Hexagonal Sc3As2Se from first principles

Sc3As2Se was built from Sc3As2Te (P63/mmc; itself a constructed crystal) by replacing Te by Se.

r2SCAN: meta-GGA DFT (VASP), gave the structure
HSE06: hybrid DFT (VASP), at the r2SCAN geometry
PBEsol: plane-wave DFT (VASP), relaxed for itself
PET-OMat-S: machine-learned potential, relaxed for itself

Computing times, on virtual CPUs of a shared Intel Xeon server
Method | k-points | One run
r2SCAN (VASP) | 9×9×2 | 3.7 min on 2 CPUs
PBEsol (VASP) | 9×9×2 | 3 min on 1 CPU
SCAN+rVV10 (VASP) | 9×9×2 | 4.5 min on 2 CPUs
revTPSS (VASP) | 9×9×2 | 31 min on 2 CPUs
HSE06 (VASP) | 8×8×2 | 20 min on 16 CPUs
PET-OMat-S | n/a | under 1 s on 1 CPU
One run is the wall time to compute the 12-atom cell from scratch, at fixed geometry with those k-points, plus any analysis of its bands, orbitals and charges, which differs between methods. HSE06 (VASP) takes its exact exchange from every second k-point along each axis.

HSE06 tends to make a metal's bands too wide and its moments too large, so a GGA is often nearer to measurement. The density of states is a broadened average over interpolated bands, and can be 20% or more from the value at the Fermi level itself.

data_Sc3As2Se
_symmetry_space_group_name_H-M 'P63/mmc'
_symmetry_Int_Tables_number 194
_cell_length_a 3.869
_cell_length_b 3.869
_cell_length_c 19.143
_cell_angle_alpha 90
_cell_angle_beta 90
_cell_angle_gamma 120
loop_
_atom_site_label
_atom_site_fract_x
_atom_site_fract_y
_atom_site_fract_z
Sc1 0 0 0
Sc2 0.3333 0.6667 0.1584
As1 0.6667 0.3333 0.0826
Se1 0 0 0.25

Property | Method and value
Formation energy (eV/atom) | r2SCAN gives −1.739, PBEsol gives −1.551, PET-OMat-S gives −1.493
Volume per atom (Å³) | r2SCAN gives 20.68, PBEsol gives 19.98, PET-OMat-S gives 20.80
Bulk modulus (GPa) | PET-OMat-S gives 80
Density of states within 0.4 eV of E_F (states/eV per atom) | r2SCAN gives 0.32, HSE06 gives 0.25, PBEsol gives 0.31

It has no band gap in r2SCAN, and the states at the Fermi level are mainly Sc d. It has none in HSE06 either.

At 0 K, PET-OMat-S finds no imaginary vibration in a supercell of 48 atoms.